Relaxed structures: Pm-3m HoHg(100) on I41/amd BaCu2O2(001)

5 cells of HoHg(100) on 2 of BaCu2O2(001), with [02-1] along [110]; the film is strained by −1.6% and −1.6% in the plane and +2.2% along its normal. The learned potential PET-MAD placed the film on the substrate, for up to three pairs of terminations. DFT then relaxed up to 6 Å on each side of the interface, with the rest of the substrate held and the rest of the film rigid, and the same atoms of each slab alone.

The interface (16 Ba, 32 Cu, 20 Hg, 20 Ho and 32 O atoms), relaxed in r2SCAN+rVV10:
120
Lattice="5.6927 5.6927 0 -5.6927 5.6927 0 0 0 48" pbc="T T F"
Ba -2.847 5.625 7.345
Ba 2.846 5.625 7.345
Cu -0.014 1.822 7.411
O -0.036 5.711 7.382
O 5.657 5.711 7.382
Cu -0.014 7.514 7.411
O -2.853 2.892 7.762
O 2.84 2.892 7.762
Cu -1.497 2.895 8.961
Cu 1.48 2.893 8.954
Cu -1.497 8.588 8.961
Cu 1.48 8.586 8.954
Ba -0.005 0.007 9.985
O -0.005 2.953 10.022
Ba -0.005 5.7 9.985
O -0.005 8.646 10.022
O -2.85 5.698 10.063
O 2.843 5.698 10.063
Cu -2.848 4.246 11.209
Cu 2.845 4.246 11.209
Cu -2.848 7.136 11.221
Cu 2.845 7.136 11.221
O -2.846 2.846 12.422
O 2.846 2.846 12.422
Ba 0 2.846 12.525
Ba 0 8.539 12.525
O 0 0 12.629
O 0 5.693 12.629
Cu -4.269 5.693 13.779
Cu -1.423 5.693 13.779
Cu 1.423 5.693 13.779
Cu 4.269 5.693 13.779
O -2.846 5.693 14.928
O 2.846 5.693 14.928
Ba -2.846 2.846 15.032
Ba 2.846 2.846 15.032
O 0 2.846 15.136
O 0 8.539 15.136
Cu 0 1.423 16.285
Cu 0 4.269 16.285
Cu 0 7.116 16.285
Cu 0 9.962 16.285
O 0 0 17.435
O 0 5.693 17.435
Ba -2.846 5.693 17.539
Ba 2.846 5.693 17.539
O -2.846 2.846 17.642
O 2.846 2.846 17.642
Cu -1.423 2.846 18.792
Cu 1.423 2.846 18.792
Cu -1.423 8.539 18.792
Cu 1.423 8.539 18.792
O 0 2.846 19.942
O 0 8.539 19.942
Ba 0 0 20.046
Ba 0 5.693 20.046
O -2.846 5.693 20.149
O 2.846 5.693 20.149
Cu 2.911 7.216 21.087
Cu 2.965 4.242 21.194
Cu -2.785 4.313 21.355
Cu -2.752 7.055 21.37
O -2.652 2.787 22.359
O -2.578 8.582 22.357
Ba 0.103 3.027 22.469
O -0.064 0.154 22.642
Ba 0.237 8.515 22.742
O 0.039 5.74 22.837
Cu -4.048 5.623 23.301
Cu -1.745 5.478 23.559
Ba 3.788 6.688 24.25
Cu 0.502 5.824 24.718
Ba 2.62 2.728 24.77
O 0.05 2.334 25.444
Cu -3.184 4.533 25.37
Cu -0.712 4.066 25.885
O -0.834 8.125 25.908
Cu 1.194 7.782 26.049
O 3.579 4.875 26.067
O -3.403 6.516 26.612
Ho -1.387 6.444 27.13
Ho -0.421 9.832 27.087
Ho 2.026 5.429 27.335
Ho 0.716 1.898 27.423
Ho -2.622 3.118 27.766
Hg -0.229 4.294 29.344
Hg 4.299 6.39 29.272
Hg 0.706 7.644 29.276
Hg -2.553 8.828 29.336
Hg -3.805 5.341 29.587
Ho 1.986 5.416 31.229
Ho -1.461 6.499 31.186
Ho -0.326 9.896 31.225
Ho 0.829 1.999 31.259
Ho -2.56 3.075 31.285
Hg -0.306 4.238 33.043
Hg -3.721 5.377 33.043
Hg 4.249 6.515 33.043
Hg 0.833 7.654 33.043
Hg -2.583 8.792 33.043
Ho 0.833 1.961 34.913
Ho -2.583 3.1 34.913
Ho 1.972 5.377 34.913
Ho -1.444 6.515 34.913
Ho -0.306 9.931 34.913
Hg -0.302 4.244 36.839
Hg -3.718 5.383 36.839
Hg 4.252 6.521 36.839
Hg 0.836 7.66 36.839
Hg -2.579 8.798 36.839
Ho 0.834 1.958 38.748
Ho -2.582 3.097 38.748
Ho 1.972 5.374 38.748
Ho -1.443 6.512 38.748
Ho -0.305 9.928 38.748
Hg -0.305 4.234 40.483
Hg -3.721 5.373 40.483
Hg 4.249 6.511 40.483
Hg 0.834 7.65 40.483
Hg -2.582 8.788 40.483

The strained slab of Pm-3m HoHg(100) alone (20 Hg and 20 Ho atoms), relaxed in r2SCAN+rVV10:
40
Lattice="5.6927 5.6927 0 -5.6927 5.6927 0 0 0 26.88" pbc="T T F"
Ho 0.954 1.972 7.204
Ho -2.462 3.11 7.202
Ho 2.09 5.385 7.203
Ho -1.324 6.527 7.204
Ho -0.188 9.941 7.204
Hg -0.187 4.249 8.796
Hg -3.602 5.386 8.794
Hg 4.368 6.527 8.794
Hg 0.954 7.665 8.794
Hg -2.463 8.803 8.799
Ho 0.952 1.971 10.754
Ho -2.463 3.11 10.755
Ho 2.091 5.387 10.754
Ho -1.325 6.525 10.754
Ho -0.186 9.941 10.754
Hg -0.186 4.248 12.557
Hg -3.602 5.387 12.557
Hg 4.368 6.525 12.557
Hg 0.952 7.664 12.557
Hg -2.463 8.802 12.557
Ho 0.952 1.971 14.427
Ho -2.463 3.11 14.427
Ho 2.091 5.387 14.427
Ho -1.325 6.525 14.427
Ho -0.186 9.941 14.427
Hg -0.183 4.254 16.352
Hg -3.599 5.393 16.352
Hg 4.371 6.531 16.352
Hg 0.955 7.67 16.352
Hg -2.46 8.808 16.352
Ho 0.953 1.968 18.261
Ho -2.463 3.107 18.261
Ho 2.091 5.384 18.261
Ho -1.324 6.522 18.261
Ho -0.186 9.938 18.261
Hg -0.186 4.244 19.996
Hg -3.601 5.383 19.996
Hg 4.368 6.521 19.996
Hg 0.953 7.66 19.996
Hg -2.463 8.798 19.996
